Relaxed structures from a DFT study of these cases:
- W in place of one Ir atom 0.6 Å below the Si-terminated IrSi(011) surface; axes b < a < c
- W in place of one Ir atom 0.8 Å below the Si-terminated IrSi(011) surface; axes b < a < c
- W in place of one Ir atom 3.5 Å below the Si-terminated IrSi(011) surface; axes b < a < c

They can include metastable forms, forms that only their symmetry keeps from distorting, and reference structures, such as a clean host or a free molecule. Many lattices were held, and may come from another functional. Learned potentials proposed many of the starting structures, and made any amorphous part.

A slab (31 Ir, 32 Si and 1 W atoms), relaxed in rev-vdW-DF2 with the first 20 atoms held:
64
Lattice="9.0045 0 0 -2.1388 8.7468 0 0 0 24.1" pbc="T T F"
Si 1.628 0.965 5.5
Si 7.384 2.563 5.5
Si 5.061 5.339 5.5
Si 1.812 6.936 5.5
Ir 3.87 0.513 6.288
Ir 8.356 0.492 6.288
Ir 2.784 4.865 6.288
Ir 7.303 4.887 6.288
Ir 0.675 2.987 6.55
Ir 5.194 3.008 6.55
Ir -0.377 7.381 6.55
Ir 4.108 7.36 6.55
Si 6.166 0.937 7.338
Si 2.918 2.535 7.338
Si 0.594 5.311 7.338
Si 6.351 6.908 7.338
Si 2.835 0.018 8.418
Si 8.591 1.615 8.418
Si 6.268 4.391 8.418
Si 3.02 5.989 8.418
Ir -0.502 3.938 9.227
Ir 4.003 3.894 9.231
Ir -1.563 8.274 9.238
Ir 2.942 8.3 9.243
Ir 6.417 2.044 9.449
Ir 5.318 6.406 9.438
Ir 1.872 2.033 9.453
Ir 0.839 6.412 9.47
Si 5.256 8.73 10.222
Si 4.124 1.574 10.263
Si 1.807 4.333 10.257
Si 7.547 5.949 10.286
Si 0.815 0.676 11.349
Si 4.244 5.064 11.326
Si 1.875 7.826 11.347
Si 7.52 3.441 11.355
Ir 5.212 2.991 12.049
Ir 4.14 7.39 12.045
Ir -0.376 7.355 12.129
Ir 0.735 2.974 12.196
Ir 7.603 1.119 12.33
Ir 2.053 5.475 12.348
Ir 3.12 1.094 12.401
Ir 6.541 5.455 12.446
Si 5.372 0.687 13.211
Si -0.19 5.017 13.205
Si 6.426 7.785 13.174
Si 3.092 3.453 13.276
Si 3.237 6.757 14.195
Si -0.219 2.266 14.336
Si 5.562 3.831 14.289
Si 0.023 8.357 14.324
Ir 2.1 1.994 15.033
Ir 6.577 1.764 15.138
Ir 1.028 6.156 15.075
Ir 7.769 4.388 15.225
Ir 5.371 6.143 15.221
Ir 2.248 8.732 15.257
Ir 6.801 8.715 15.301
W 3.459 4.491 15.555
Si 0.97 3.893 15.922
Si -1.198 6.686 15.859
Si 4.487 8.231 15.907
Si 4.373 2.292 15.967

A slab (31 Ir, 32 Si and 1 W atoms), relaxed in rev-vdW-DF2 with the first 20 atoms held:
64
Lattice="9.0045 0 0 -2.1388 8.7468 0 0 0 24.1" pbc="T T F"
Si 1.628 0.965 5.5
Si 7.384 2.563 5.5
Si 5.061 5.339 5.5
Si 1.812 6.936 5.5
Ir 3.87 0.513 6.288
Ir 8.356 0.492 6.288
Ir 2.784 4.865 6.288
Ir 7.303 4.887 6.288
Ir 0.675 2.987 6.55
Ir 5.194 3.008 6.55
Ir -0.377 7.381 6.55
Ir 4.108 7.36 6.55
Si 6.166 0.937 7.338
Si 2.918 2.535 7.338
Si 0.594 5.311 7.338
Si 6.351 6.908 7.338
Si 2.835 0.018 8.418
Si 8.591 1.615 8.418
Si 6.268 4.391 8.418
Si 3.02 5.989 8.418
Ir -0.485 3.93 9.235
Ir 3.984 3.928 9.221
Ir -1.565 8.296 9.217
Ir 2.96 8.297 9.24
Ir 6.388 2.073 9.448
Ir 0.812 6.447 9.442
Ir 5.342 6.395 9.436
Ir 1.903 2.035 9.455
Si 5.267 8.738 10.235
Si 4.131 1.581 10.284
Si 1.804 4.378 10.305
Si -1.436 5.965 10.264
Si 7.505 3.37 11.337
Si 1.895 7.732 11.333
Si 0.857 0.565 11.366
Si 4.266 4.938 11.366
Ir 4.155 7.312 11.993
Ir 0.745 2.926 12.129
Ir 5.289 2.892 12.247
Ir -0.294 7.241 12.26
Ir 3.133 1.024 12.403
Ir 7.686 1.01 12.371
Ir 6.524 5.436 12.364
Ir 2.103 5.392 12.554
Si 5.403 0.544 13.145
Si -0.256 4.891 13.131
Si 3.059 3.289 13.239
Si 6.424 7.7 13.278
Si 3.513 6.706 14.216
Si -0.16 2.368 14.341
Si 5.705 4.047 14.402
Si -0.059 8.416 14.363
Ir 6.526 1.834 14.978
W 1.103 6.284 14.979
Ir 2.169 1.935 15.13
Ir 5.633 6.302 15.249
Ir 2.3 8.614 15.231
Ir 8.925 0.144 15.338
Ir -1.003 4.457 15.325
Ir 3.399 4.486 15.26
Si 4.399 2.356 15.861
Si -1.129 6.83 15.934
Si 4.532 8.321 15.945
Si 1.172 3.885 16.025

A slab (31 Ir, 32 Si and 1 W atoms), relaxed in rev-vdW-DF2 with the first 20 atoms held:
64
Lattice="9.0045 0 0 -2.1388 8.7468 0 0 0 24.1" pbc="T T F"
Si 1.628 0.965 5.5
Si 7.384 2.563 5.5
Si 5.061 5.339 5.5
Si 1.812 6.936 5.5
Ir 3.87 0.513 6.288
Ir 8.356 0.492 6.288
Ir 2.784 4.865 6.288
Ir 7.303 4.887 6.288
Ir 0.675 2.987 6.55
Ir 5.194 3.008 6.55
Ir -0.377 7.381 6.55
Ir 4.108 7.36 6.55
Si 6.166 0.937 7.338
Si 2.918 2.535 7.338
Si 0.594 5.311 7.338
Si 6.351 6.908 7.338
Si 2.835 0.018 8.418
Si 8.591 1.615 8.418
Si 6.268 4.391 8.418
Si 3.02 5.989 8.418
Ir 2.952 8.31 9.143
Ir -0.48 3.929 9.213
Ir 3.999 3.913 9.244
Ir -1.589 8.285 9.192
Ir 5.305 6.415 9.437
Ir 6.427 2.067 9.458
Ir 0.843 6.43 9.468
Ir 1.931 1.995 9.569
Si 4.203 1.564 10.28
Si 1.792 4.341 10.26
Si -1.438 5.955 10.265
Si 5.201 8.709 10.263
Si 0.716 0.668 11.283
Si 4.287 5.056 11.333
Si 2.042 7.852 11.326
Si 7.564 3.444 11.374
Ir -0.317 7.462 12.116
Ir 5.193 2.996 12.158
Ir 4.26 7.297 12.225
Ir 0.826 2.939 12.271
Ir 2.007 5.544 12.316
Ir 7.629 1.135 12.366
Ir 6.637 5.452 12.393
W 3.014 1.082 12.478
Si 5.406 0.63 13.15
Si 3.077 3.586 13.195
Si 6.49 7.772 13.192
Si -0.186 5.041 13.275
Si -0.259 2.332 14.39
Si 5.611 3.995 14.353
Si 3.177 6.655 14.36
Si -0.035 8.231 14.404
Ir 2.091 1.918 14.864
Ir 5.507 6.314 15.029
Ir 6.512 1.816 15.086
Ir 4.32 0.016 15.159
Ir 0.953 6.178 15.196
Ir 8.939 0.052 15.292
Ir 3.366 4.415 15.368
Ir 7.821 4.362 15.351
Si 4.331 2.328 15.839
Si 4.464 8.294 15.832
Si 1.081 3.885 15.911
Si -1.275 6.698 15.956
